Relaxed point defects in Sn3GeO8 (Immm)

Each is one defect in a periodic cell, named by the atoms that it adds and removes. Nearby atoms may have rearranged, and its site needn't be the most stable one. Unless it was free, the lattice is the bulk crystal's, which may come from another functional.

Se in place of one Sn atom (Ge8O64SeSn23, charge +2), loosely relaxed in r2SCAN:
96
Lattice="6.2385 6.609 -6.627 6.2385 6.609 6.627 6.2385 -6.609 -6.627" pbc="T T T"
O 12.486 1.356 -9.973
Sn 10.916 -0.003 -9.945
O 9.366 1.303 -9.943
Ge 12.438 3.302 -9.941
O 13.926 3.302 -8.787
O 11.012 3.301 -8.704
O 7.909 0.021 -7.877
O 10.777 -0.042 -7.861
O 6.433 -4.517 -6.629
Se 7.806 -3.305 -6.63
O 6.431 -2.097 -6.63
O 9.174 -2.079 -6.632
Sn 6.264 -0.002 -6.629
Ge 9.334 0.102 -6.63
O 9.361 1.988 -6.629
O 12.493 1.997 -6.629
Sn 7.772 3.302 -6.63
Sn 10.939 3.302 -6.63
Sn 14.047 3.301 -6.63
O 9.361 4.617 -6.631
O 12.493 4.606 -6.63
O 15.598 4.65 -6.631
Ge 9.334 6.503 -6.63
O 7.91 0.019 -5.383
O 10.778 -0.044 -5.4
O 7.909 6.583 -5.383
O 10.778 6.647 -5.4
O 14.147 6.617 -5.391
O 17.08 6.661 -5.396
O 7.749 -3.306 -4.764
O 4.798 -3.307 -4.584
O 4.789 3.302 -4.55
O 7.686 3.303 -4.562
O 11.012 3.302 -4.557
O 13.926 3.302 -4.472
O 6.248 -1.362 -3.344
O 3.128 -1.309 -3.315
O 9.356 -1.309 -3.31
Sn 4.677 -0.004 -3.319
Sn 7.806 0.002 -3.306
Sn 10.916 -0.003 -3.316
O 6.235 1.335 -3.305
O 9.367 1.304 -3.318
O 12.486 1.356 -3.289
Sn 3.145 3.302 -3.289
Ge 6.241 3.301 -3.315
Sn 9.343 3.302 -3.311
Ge 12.438 3.301 -3.319
O 12.486 5.247 -3.288
O 6.235 5.268 -3.304
O 9.367 5.3 -3.317
O 15.594 5.3 -3.32
Sn 7.806 6.6 -3.306
Sn 10.915 6.606 -3.316
Sn 14.044 6.612 -3.328
O 9.355 7.913 -3.312
O 12.474 7.944 -3.33
O 7.687 3.301 -2.068
O 11.028 9.909 -2.083
O 13.925 9.911 -2.071
O 4.779 3.3 -2.048
O 11.038 3.301 -2.048
O 13.986 3.3 -1.869
O 1.67 -0.025 -1.25
O 4.539 0.039 -1.234
O 7.908 0.009 -1.243
O 10.842 0.054 -1.238
O 7.908 6.595 -1.243
O 10.842 6.551 -1.238
Sn 0.025 -0.003 -0.002
Sn 6.235 0.009 -0.003
Ge 9.364 0.02 -0.003
O 6.215 2.003 -0.002
O 9.38 1.971 -0.003
O 2.933 2.074 -0.003
Sn 4.66 3.303 -0.003
Sn 7.787 3.302 -0.003
Sn 10.949 3.302 -0.002
O 6.215 4.601 -0.003
O 9.379 4.631 -0.004
Sn 6.235 6.595 -0.003
Ge 9.364 6.583 -0.004
O 9.359 8.561 -0.003
O 12.466 8.603 -0.002
Sn 10.919 9.91 -0.004
O 12.465 11.218 -0.004
O 7.909 6.594 1.236
O 10.842 6.55 1.231
O 4.778 3.301 2.042
O 7.686 3.302 2.061
Sn 3.145 3.302 3.283
Ge 6.241 3.301 3.31
Sn 9.343 3.302 3.305
O 6.235 5.268 3.299
Sn 7.806 6.6 3.299
O 9.355 7.913 3.305

Se in place of one Sn atom (Ge8O64SeSn23), loosely relaxed in r2SCAN:
96
Lattice="6.2385 6.609 -6.627 6.2385 6.609 6.627 6.2385 -6.609 -6.627" pbc="T T T"
Sn 10.91 -0.006 -9.943
O 12.474 1.337 -9.949
Ge 12.462 3.297 -9.943
O 11.017 3.297 -8.703
O 13.931 3.297 -8.712
O 7.902 0.002 -7.878
O 10.819 0.013 -7.88
O 6.276 -4.57 -6.629
Se 7.717 -3.311 -6.628
O 6.276 -2.053 -6.628
O 9.36 -1.931 -6.63
Sn 6.255 -0.01 -6.63
Ge 9.364 -0.01 -6.63
O 9.358 1.955 -6.63
O 12.482 1.996 -6.631
Sn 7.794 3.297 -6.63
Sn 10.922 3.297 -6.63
Sn 14.04 3.296 -6.63
O 9.358 4.639 -6.629
O 12.483 4.598 -6.63
O 15.602 4.647 -6.63
Sn 12.476 6.602 -6.63
O 7.902 0.003 -5.383
O 10.819 0.014 -5.381
O 7.903 6.591 -5.383
O 10.819 6.581 -5.38
O 14.145 6.603 -5.386
O 17.063 6.629 -5.391
O 4.774 -3.313 -4.57
O 7.664 -3.312 -4.584
O 4.774 3.296 -4.56
O 7.684 3.296 -4.562
O 11.017 3.296 -4.557
O 13.93 3.296 -4.55
O 6.236 -1.353 -3.322
O 9.355 -1.31 -3.315
Sn 4.672 -0.01 -3.315
Sn 7.798 -0.007 -3.317
Sn 10.912 -0.006 -3.318
O 6.233 1.336 -3.317
O 9.354 1.297 -3.311
O 12.475 1.337 -3.311
Sn 3.112 3.297 -3.295
Ge 6.229 3.297 -3.318
Sn 9.346 3.297 -3.315
Ge 12.464 3.297 -3.317
O 6.233 5.257 -3.318
O 9.354 5.296 -3.31
O 12.474 5.257 -3.311
O 15.593 5.298 -3.32
Sn 7.797 6.6 -3.318
Sn 10.911 6.599 -3.319
Sn 14.036 6.602 -3.317
O 9.355 7.904 -3.316
O 12.472 7.945 -3.315
O 15.592 7.907 -3.322
Ge 12.467 9.906 -3.315
Sn 15.584 9.906 -3.318
O 4.779 3.297 -2.071
O 7.682 3.297 -2.071
O 11.013 3.297 -2.063
O 11.014 9.906 -2.074
O 13.923 9.907 -2.072
O 13.902 3.299 -2.049
O 1.664 -0.019 -1.251
O 4.58 -0.029 -1.253
O 7.906 -0.007 -1.247
O 10.824 0.019 -1.242
O 7.906 6.601 -1.248
O 10.824 6.574 -1.243
Sn 0.018 -0.004 -0.003
Ge 3.125 -0.003 -0.003
Ge 9.359 -0.003 -0.003
O 3.123 1.918 -0.003
O 6.214 1.993 -0.003
O 9.343 1.957 -0.003
Sn 4.641 3.299 -0.003
Sn 7.763 3.297 -0.003
Sn 10.896 3.297 -0.003
O 6.215 4.602 -0.002
O 9.342 4.638 -0.003
Sn 6.239 6.601 -0.003
Ge 9.359 6.598 -0.003
O 9.364 8.557 -0.004
O 12.475 8.601 -0.004
Sn 10.922 9.906 -0.003
O 12.475 11.212 -0.003
O 7.907 6.602 1.241
O 10.824 6.575 1.237
O 4.779 3.296 2.065
O 7.681 3.296 2.065
Sn 3.113 3.297 3.29
O 6.233 5.257 3.31
O 9.353 5.296 3.304
Sn 7.797 6.6 3.311
O 9.354 7.904 3.309

Se in place of one Sn atom (Ge21O168SeSn62, charge +1, atomic moments summing to 0.9 μB), loosely relaxed in r2SCAN:
252
Lattice="-6.2385 0 -13.2539 0 13.218 6.627 15.5963 -3.3045 -3.3135" pbc="T T T"
O 7.906 -0.001 -14.523
O 6.242 -1.998 -13.262
O 9.362 -1.951 -13.282
Ge -3.134 -0.041 -13.254
Sn -0.008 0.005 -13.254
Ge 3.11 0.003 -13.256
Sn 6.226 -0.001 -13.257
Ge 9.334 -0.002 -13.267
O 9.362 1.948 -13.282
O 3.111 1.964 -13.255
O 6.24 1.997 -13.262
O -4.576 -0.01 -12.008
O -1.687 0.024 -12.015
O 1.657 0.004 -12.011
O 4.565 0.002 -12.013
O 7.898 -0.001 -12.025
O -4.776 3.303 -11.287
O -1.453 3.305 -11.194
O 1.451 3.305 -11.182
O 4.786 3.304 -11.184
O 7.693 3.299 -11.186
O 9.36 -1.305 -9.967
Sn 10.91 -0.005 -9.962
O -3.129 1.309 -9.952
O 9.36 1.297 -9.967
Sn -3.105 3.304 -9.966
O -3.126 5.298 -9.953
Ge 12.475 -3.305 -9.94
O 3.116 -1.303 -9.942
O 6.236 -1.343 -9.947
Sn -1.568 0.006 -9.941
Sn 1.561 0.003 -9.942
Sn 4.67 0.002 -9.941
Sn 7.8 -0.004 -9.945
O -0.004 1.346 -9.942
O 3.116 1.306 -9.941
O 6.239 1.341 -9.945
Ge 0.007 3.306 -9.935
Sn 3.12 3.307 -9.937
Ge 6.238 3.302 -9.939
Sn 9.357 3.297 -9.938
O -0.002 5.265 -9.943
O 3.121 5.307 -9.941
O 6.239 5.266 -9.941
O 9.355 5.296 -9.941
Sn -4.676 6.608 -9.935
Sn -1.566 6.605 -9.942
Sn 1.564 6.609 -9.942
Sn 4.677 6.612 -9.941
Sn 7.804 6.604 -9.94
O 3.121 7.915 -9.942
O 9.361 7.905 -9.941
O 6.25 7.96 -9.94
O -4.787 3.303 -8.759
O -1.454 3.305 -8.701
O 1.454 3.306 -8.686
O 4.786 3.305 -8.692
O 7.692 3.299 -8.695
O 11.026 3.297 -8.696
O -1.456 9.913 -8.697
O 1.452 9.915 -8.698
O 4.793 9.921 -8.699
O 7.718 9.955 -8.703
O -1.669 0.007 -7.872
O 1.664 0.007 -7.871
O 4.57 0.006 -7.871
O 7.903 0 -7.878
O 10.806 -0.002 -7.883
O -4.574 6.603 -7.872
O -1.667 6.601 -7.873
O 1.667 6.605 -7.872
O 4.574 6.609 -7.871
O 7.907 6.61 -7.871
O 10.813 6.605 -7.87
O 9.358 -1.963 -6.63
O 12.48 -1.999 -6.622
Sn -0.001 0.006 -6.63
Ge 3.119 0.005 -6.626
Sn 6.238 0.004 -6.629
Ge 9.353 -0.002 -6.633
Sn 12.463 -0.001 -6.633
O -3.122 1.964 -6.64
O 0.002 2.007 -6.607
O 3.116 1.967 -6.61
O 6.237 2.003 -6.622
O 9.359 1.96 -6.63
O 12.481 1.996 -6.622
Sn -1.556 3.304 -6.629
Sn 1.557 3.307 -6.608
Sn 4.684 3.309 -6.621
Sn 7.795 3.304 -6.623
Sn 10.924 3.301 -6.625
O -3.123 4.641 -6.639
O 0.002 4.606 -6.606
O 3.116 4.648 -6.61
O 6.24 4.61 -6.622
O 9.361 4.644 -6.624
Ge -3.119 6.604 -6.627
Sn 0.001 6.608 -6.632
Ge 3.12 6.613 -6.628
Sn 6.24 6.61 -6.627
Ge 9.358 6.605 -6.626
O -3.118 8.562 -6.628
O 0.002 8.608 -6.629
O 3.118 8.573 -6.629
O 6.243 8.613 -6.64
O 9.358 8.573 -6.628
Sn -4.686 9.896 -6.625
Sn -1.554 9.905 -6.629
Sn 1.554 9.919 -6.629
Sn 4.683 9.915 -6.63
Sn 7.797 9.916 -6.624
Sn 10.919 9.91 -6.62
O -3.123 11.244 -6.627
O -0.009 11.222 -6.627
O 3.118 11.26 -6.629
Sn -6.221 13.205 -6.626
O -1.666 0.009 -5.383
O 1.662 0.005 -5.382
O 4.571 0.004 -5.381
O 7.903 0.001 -5.385
O 10.809 -0.001 -5.385
O -1.664 6.599 -5.383
O 1.664 6.607 -5.383
O 4.572 6.611 -5.381
O 7.906 6.61 -5.381
O 10.813 6.609 -5.381
O 7.697 3.303 -4.554
O 11.034 3.297 -4.555
O -1.455 9.911 -4.559
O 1.45 9.912 -4.559
O 4.785 9.912 -4.561
O 7.693 9.914 -4.559
O 11.022 9.915 -4.557
O -1.46 3.304 -4.549
O 1.452 3.305 -4.496
O 4.785 3.306 -4.545
O 6.233 -1.339 -3.31
O 9.36 -1.302 -3.315
O 12.493 -1.341 -3.316
Sn -1.561 0.004 -3.316
Sn 1.563 0.001 -3.319
Sn 4.672 0.006 -3.315
Sn 7.801 0.001 -3.316
Sn 10.918 -0.002 -3.316
Sn 14.043 -0.002 -3.317
O 3.111 1.311 -3.299
O 6.236 1.345 -3.306
O 9.362 1.302 -3.313
O 12.494 1.338 -3.314
O 0.003 1.355 -3.288
Ge -0.023 3.305 -3.304
Sn 3.134 3.306 -3.283
Ge 6.246 3.305 -3.311
Sn 9.365 3.302 -3.309
Ge 12.485 3.3 -3.313
O 0.005 5.253 -3.288
O 3.111 5.3 -3.3
O 6.237 5.264 -3.306
O 9.36 5.302 -3.312
O 12.488 5.257 -3.314
Sn -1.559 6.602 -3.316
Sn 1.563 6.611 -3.32
Sn 4.672 6.605 -3.314
Sn 7.802 6.607 -3.311
Sn 10.915 6.604 -3.312
O -3.112 7.907 -3.303
O -0.002 7.948 -3.312
O 3.119 7.912 -3.309
O 6.235 7.95 -3.309
O 9.36 7.91 -3.311
O 12.477 7.951 -3.312
Sn -3.118 9.911 -3.311
Ge -0.001 9.916 -3.315
Sn 3.118 9.914 -3.315
Ge 6.236 9.913 -3.314
Sn 9.356 9.91 -3.309
O -3.119 11.915 -3.316
O -0.006 11.88 -3.318
O -1.453 3.304 -2.051
O 4.786 3.305 -2.053
O 7.692 3.305 -2.066
O 11.035 3.298 -2.069
O 13.956 3.262 -2.075
O -1.452 9.913 -2.068
O 1.451 9.916 -2.07
O 4.782 9.914 -2.07
O 7.689 9.915 -2.07
O 11.026 9.918 -2.068
O 1.46 3.304 -1.967
O 1.662 -0.009 -1.245
O 4.551 0.024 -1.239
O 7.896 0.003 -1.245
O 10.807 0.001 -1.248
O -1.639 6.566 -1.237
O 1.662 6.617 -1.245
O 4.553 6.585 -1.239
O 7.9 6.605 -1.242
O 10.813 6.607 -1.244
O 14.145 6.609 -1.244
O 3.043 1.99 0.001
O 6.216 2.005 0.003
O 0.113 2.063 -0.001
Se 1.526 3.304 0.001
Sn 4.655 3.305 0.003
Sn 7.781 3.307 0.002
Sn 10.919 3.303 0.002
Sn 14.034 3.299 0.003
O 0.112 4.543 0
O 3.042 4.619 0.001
O 6.215 4.606 0.003
O 9.353 4.645 0
O 12.481 4.604 -0.011
Sn 0.018 6.619 0.002
Sn 6.233 6.606 0.001
Ge 9.357 6.606 0
Sn 12.478 6.607 0
Ge 3.106 6.651 -0.001
O 0.002 8.615 0
O 3.115 8.583 0
O 6.23 8.606 -0.001
O 9.358 8.569 0
O 12.484 8.611 0.009
Sn -1.555 9.917 0.001
Sn 1.551 9.929 -0.002
Sn 4.685 9.924 -0.001
Sn 7.792 9.91 0
Sn 10.922 9.912 0.002
O -0.005 11.226 0
O 6.241 11.221 -0.001
O 3.118 11.264 0.001
O 1.663 6.618 1.245
O 4.552 6.585 1.239
O 7.9 6.607 1.243
O 10.813 6.608 1.244
O 14.145 6.608 1.244
O 1.452 9.917 2.068
O 4.783 9.915 2.067
O 7.691 9.914 2.068
O 11.033 9.919 2.07
O 13.957 9.955 2.076
O -0.001 7.946 3.311
O 3.118 7.911 3.31
O 6.234 7.949 3.308
Ge 0 9.913 3.314
Sn 3.119 9.915 3.311
Ge 6.238 9.915 3.312
Sn 9.359 9.915 3.311
Ge 12.484 9.915 3.313
O 0 11.88 3.316
O 3.118 11.917 3.317
O 1.454 9.91 4.558

Se in place of one Sn atom (Ge8O64SeSn23, charge +2), loosely relaxed in HSE06:
96
Lattice="6.2385 6.609 -6.627 6.2385 6.609 6.627 6.2385 -6.609 -6.627" pbc="T T T"
O 12.484 1.352 -9.974
Sn 10.914 -0.002 -9.946
O 9.365 1.303 -9.946
O 13.924 3.302 -8.799
O 11.011 3.301 -8.706
O 7.91 0.028 -7.874
O 10.78 -0.031 -7.858
O 6.45 -4.513 -6.629
Se 7.813 -3.308 -6.63
O 6.45 -2.102 -6.631
O 9.158 -2.095 -6.632
Sn 6.265 0.005 -6.63
Ge 9.336 0.119 -6.63
O 9.362 1.998 -6.629
O 12.494 1.999 -6.629
Sn 7.77 3.302 -6.63
Sn 10.943 3.302 -6.63
Sn 14.045 3.302 -6.63
O 9.362 4.606 -6.631
O 12.494 4.605 -6.63
O 15.593 4.643 -6.631
Ge 9.336 6.485 -6.63
Sn 6.264 6.597 -6.63
O 7.91 0.027 -5.386
O 10.78 -0.032 -5.402
O 7.909 6.574 -5.386
O 10.78 6.635 -5.402
O 14.146 6.616 -5.391
O 17.082 6.658 -5.397
O 7.755 -3.307 -4.791
O 4.8 -3.307 -4.586
O 7.689 3.303 -4.559
O 11.012 3.302 -4.554
O 4.784 3.302 -4.543
O 13.925 3.302 -4.461
Ge 6.196 -3.307 -3.315
O 6.246 -1.357 -3.346
O 3.127 -1.309 -3.318
O 9.355 -1.309 -3.317
Sn 4.675 -0.004 -3.319
Sn 7.806 0.001 -3.306
Sn 10.913 -0.002 -3.315
O 6.235 1.327 -3.302
O 9.365 1.303 -3.315
O 12.484 1.352 -3.288
Sn 3.139 3.302 -3.276
Ge 6.24 3.302 -3.316
Sn 9.343 3.302 -3.309
Ge 12.436 3.301 -3.318
O 6.235 5.277 -3.302
O 9.365 5.3 -3.314
O 12.484 5.251 -3.287
O 15.594 5.3 -3.315
Sn 7.806 6.603 -3.306
Sn 10.913 6.606 -3.314
Sn 14.044 6.61 -3.327
O 9.355 7.912 -3.319
O 12.473 7.936 -3.332
O 7.687 3.301 -2.069
O 11.022 9.91 -2.09
O 13.927 9.911 -2.073
O 4.778 3.3 -2.045
O 11.039 3.3 -2.048
O 13.993 3.3 -1.843
O 1.671 -0.034 -1.247
O 4.541 0.027 -1.231
O 7.908 0.007 -1.242
O 10.844 0.049 -1.236
O 7.908 6.596 -1.242
O 10.845 6.555 -1.236
Sn 6.237 0.011 -0.003
Ge 9.365 0.019 -0.003
O 6.214 2.004 -0.002
O 9.384 1.977 -0.003
O 2.919 2.088 -0.004
Sn 4.657 3.302 -0.003
Sn 7.787 3.302 -0.003
Sn 10.958 3.302 -0.003
O 6.214 4.599 -0.004
O 9.384 4.626 -0.004
Sn 6.238 6.592 -0.003
Ge 9.365 6.584 -0.003
O 9.354 8.57 -0.003
O 12.466 8.609 -0.002
Sn 10.916 9.911 -0.003
O 12.466 11.213 -0.004
O 7.908 6.595 1.236
O 10.844 6.554 1.23
O 4.778 3.302 2.039
O 7.687 3.303 2.062
Sn 3.139 3.302 3.269
Ge 6.24 3.302 3.311
Sn 9.342 3.302 3.303
O 6.235 5.277 3.296
Sn 7.806 6.602 3.3
O 9.355 7.912 3.311

Se in place of one Sn atom (Ge8O64SeSn23, charge +1, atomic moments summing to 0.9 μB), loosely relaxed in HSE06:
96
Lattice="6.2385 6.609 -6.627 6.2385 6.609 6.627 6.2385 -6.609 -6.627" pbc="T T T"
O 12.477 1.339 -9.958
Sn 10.911 -0.006 -9.943
O 13.927 3.298 -8.75
O 11.014 3.297 -8.708
O 7.897 0.003 -7.874
O 10.795 -0.025 -7.868
O 6.351 -4.543 -6.63
Se 7.759 -3.312 -6.63
O 6.351 -2.081 -6.629
O 9.271 -2.008 -6.631
Sn 6.252 -0.003 -6.63
Ge 9.342 0.028 -6.63
O 9.356 1.966 -6.63
O 12.48 1.995 -6.63
Sn 7.786 3.297 -6.63
Sn 10.924 3.297 -6.63
Sn 14.032 3.297 -6.631
O 9.356 4.628 -6.63
O 12.48 4.599 -6.631
O 15.593 4.637 -6.63
Sn 6.252 6.597 -6.63
Ge 9.342 6.566 -6.63
O 7.897 0.002 -5.385
O 10.795 -0.024 -5.392
O 7.897 6.591 -5.386
O 10.795 6.619 -5.393
O 14.14 6.606 -5.39
O 17.067 6.639 -5.394
O 7.699 -3.312 -4.666
O 4.784 -3.312 -4.578
O 4.78 3.296 -4.552
O 7.687 3.297 -4.559
O 11.015 3.297 -4.553
O 13.928 3.297 -4.511
Ge 6.215 -3.312 -3.322
O 6.237 -1.354 -3.332
O 9.353 -1.311 -3.314
Sn 4.672 -0.008 -3.316
Sn 7.798 -0.006 -3.311
Sn 10.91 -0.006 -3.318
O 6.232 1.328 -3.312
O 9.357 1.295 -3.315
O 12.477 1.339 -3.302
Sn 3.126 3.297 -3.294
Ge 6.235 3.297 -3.316
Sn 9.347 3.297 -3.314
Ge 12.454 3.297 -3.312
O 6.233 5.266 -3.312
O 9.357 5.298 -3.315
O 12.476 5.255 -3.301
O 15.591 5.298 -3.319
Sn 7.799 6.6 -3.312
Sn 10.911 6.601 -3.318
Sn 14.037 6.603 -3.322
O 9.352 7.905 -3.315
O 12.471 7.937 -3.321
O 15.595 7.904 -3.318
Ge 12.474 9.906 -3.317
Sn 15.585 9.906 -3.319
O 4.776 3.296 -2.062
O 7.687 3.297 -2.071
O 11.023 3.297 -2.056
O 11.017 9.906 -2.081
O 13.925 9.906 -2.074
O 13.937 3.297 -1.969
O 1.658 -0.019 -1.248
O 4.557 0.01 -1.241
O 7.902 -0.003 -1.243
O 10.829 0.03 -1.238
O 7.901 6.596 -1.244
O 10.829 6.565 -1.238
Sn 6.232 -0.002 -0.003
Ge 9.357 0.003 -0.003
O 3.033 1.993 -0.004
O 6.218 1.998 -0.003
O 9.361 1.963 -0.003
Sn 4.655 3.297 -0.003
Sn 7.781 3.297 -0.003
Sn 10.916 3.297 -0.004
O 6.218 4.595 -0.003
O 9.361 4.631 -0.003
Sn 6.232 6.595 -0.003
Ge 9.357 6.592 -0.003
O 9.354 8.566 -0.003
O 12.47 8.605 -0.003
Sn 10.917 9.906 -0.003
O 12.47 11.207 -0.003
O 7.901 6.596 1.237
O 10.829 6.565 1.232
O 4.776 3.297 2.055
O 7.686 3.297 2.065
Sn 3.126 3.297 3.287
O 6.232 5.266 3.306
O 9.357 5.298 3.309
Sn 7.798 6.6 3.305
O 9.352 7.905 3.307

Se in place of one Sn atom (Ge8O64SeSn23), loosely relaxed in HSE06:
96
Lattice="6.2385 6.609 -6.627 6.2385 6.609 6.627 6.2385 -6.609 -6.627" pbc="T T T"
O 12.475 1.333 -9.952
Sn 9.347 -3.312 -9.914
Sn 10.912 -0.003 -9.939
Ge 12.461 3.297 -9.944
O 11.014 3.297 -8.71
O 13.933 3.298 -8.719
O 7.897 0.001 -7.876
O 10.831 0.032 -7.882
O 6.297 -4.54 -6.629
Se 7.658 -3.312 -6.628
O 6.297 -2.084 -6.629
O 9.385 -1.908 -6.629
Sn 6.261 0 -6.63
Ge 9.375 -0.03 -6.63
O 9.359 1.961 -6.63
O 12.486 1.998 -6.63
Sn 7.797 3.297 -6.63
Sn 10.925 3.297 -6.63
Sn 14.038 3.297 -6.631
O 9.359 4.633 -6.63
O 12.485 4.595 -6.631
O 15.604 4.641 -6.63
Sn 6.262 6.594 -6.63
Sn 12.48 6.601 -6.63
Ge 15.599 6.602 -6.63
O 7.896 0 -5.383
O 10.831 0.032 -5.378
O 7.896 6.593 -5.384
O 10.831 6.562 -5.378
O 14.147 6.6 -5.387
O 17.071 6.637 -5.396
O 4.768 -3.312 -4.577
O 7.644 -3.312 -4.598
O 4.771 3.297 -4.559
O 7.685 3.297 -4.559
O 11.015 3.297 -4.55
O 13.934 3.298 -4.544
Sn 9.347 -3.311 -3.348
O 6.236 -1.348 -3.325
O 9.356 -1.309 -3.318
Sn 4.674 -0.011 -3.312
Sn 7.799 -0.007 -3.317
Sn 10.912 -0.003 -3.32
O 6.233 1.329 -3.319
O 9.353 1.297 -3.307
O 12.475 1.333 -3.309
Ge 6.225 3.297 -3.32
Sn 9.343 3.297 -3.313
Ge 12.463 3.298 -3.317
O 6.233 5.266 -3.319
O 9.353 5.297 -3.307
O 12.475 5.262 -3.308
O 15.595 5.3 -3.315
Sn 7.798 6.601 -3.318
Sn 10.912 6.598 -3.321
Sn 14.037 6.602 -3.316
O 9.355 7.904 -3.318
O 12.472 7.938 -3.313
O 15.591 7.906 -3.326
Ge 12.463 9.906 -3.313
O 4.777 3.296 -2.076
O 7.679 3.297 -2.073
O 11.007 3.297 -2.057
O 11.008 9.905 -2.075
O 13.923 9.906 -2.074
O 13.882 3.296 -2.039
O 4.592 -0.046 -1.255
O 1.658 -0.015 -1.25
O 7.909 -0.009 -1.245
O 10.833 0.028 -1.238
O 7.909 6.602 -1.246
O 10.833 6.566 -1.238
Ge 3.136 0.014 -0.003
O 3.148 1.891 -0.002
O 6.211 1.993 -0.003
O 9.336 1.96 -0.003
Sn 4.622 3.296 -0.004
Sn 7.753 3.297 -0.004
Sn 10.868 3.296 -0.003
O 6.211 4.6 -0.003
O 9.336 4.634 -0.003
Sn 6.241 6.601 -0.003
Ge 9.36 6.602 -0.003
O 9.365 8.562 -0.003
O 12.475 8.605 -0.003
Sn 10.923 9.906 -0.003
O 12.476 11.207 -0.004
O 7.909 6.602 1.24
O 10.832 6.566 1.232
O 4.778 3.297 2.069
O 7.679 3.297 2.067
Sn 9.343 3.297 3.307
O 6.233 5.265 3.314
O 9.353 5.297 3.302
Sn 7.798 6.601 3.311
O 9.355 7.903 3.31
